Relaxed structures from a DFT study of gaseous RuCl4; name: ruthenium tetrachloride

They can include metastable forms and fragments. An ion may have rearranged or come apart. Learned potentials proposed many of the starting structures.

The cation of RuCl4 (4 Cl and 1 Ru atoms, charge +1, doublet), relaxed in ωB97X-D3(BJ):
5
pbc="F F F"
Ru 0.002 -0.001 0.001
Cl -0.209 0.292 2.084
Cl -1.681 -1.013 -0.781
Cl 0.131 1.858 -0.996
Cl 1.757 -1.137 -0.307

The anion of RuCl4 (4 Cl and 1 Ru atoms, charge -1, quartet), relaxed in ωB97X-D3(BJ):
5
pbc="F F F"
Ru 0 0 0.001
Cl 0.942 0.922 1.86
Cl -0.919 -0.913 -1.875
Cl -1.18 1.918 -0.357
Cl 1.158 -1.928 0.37
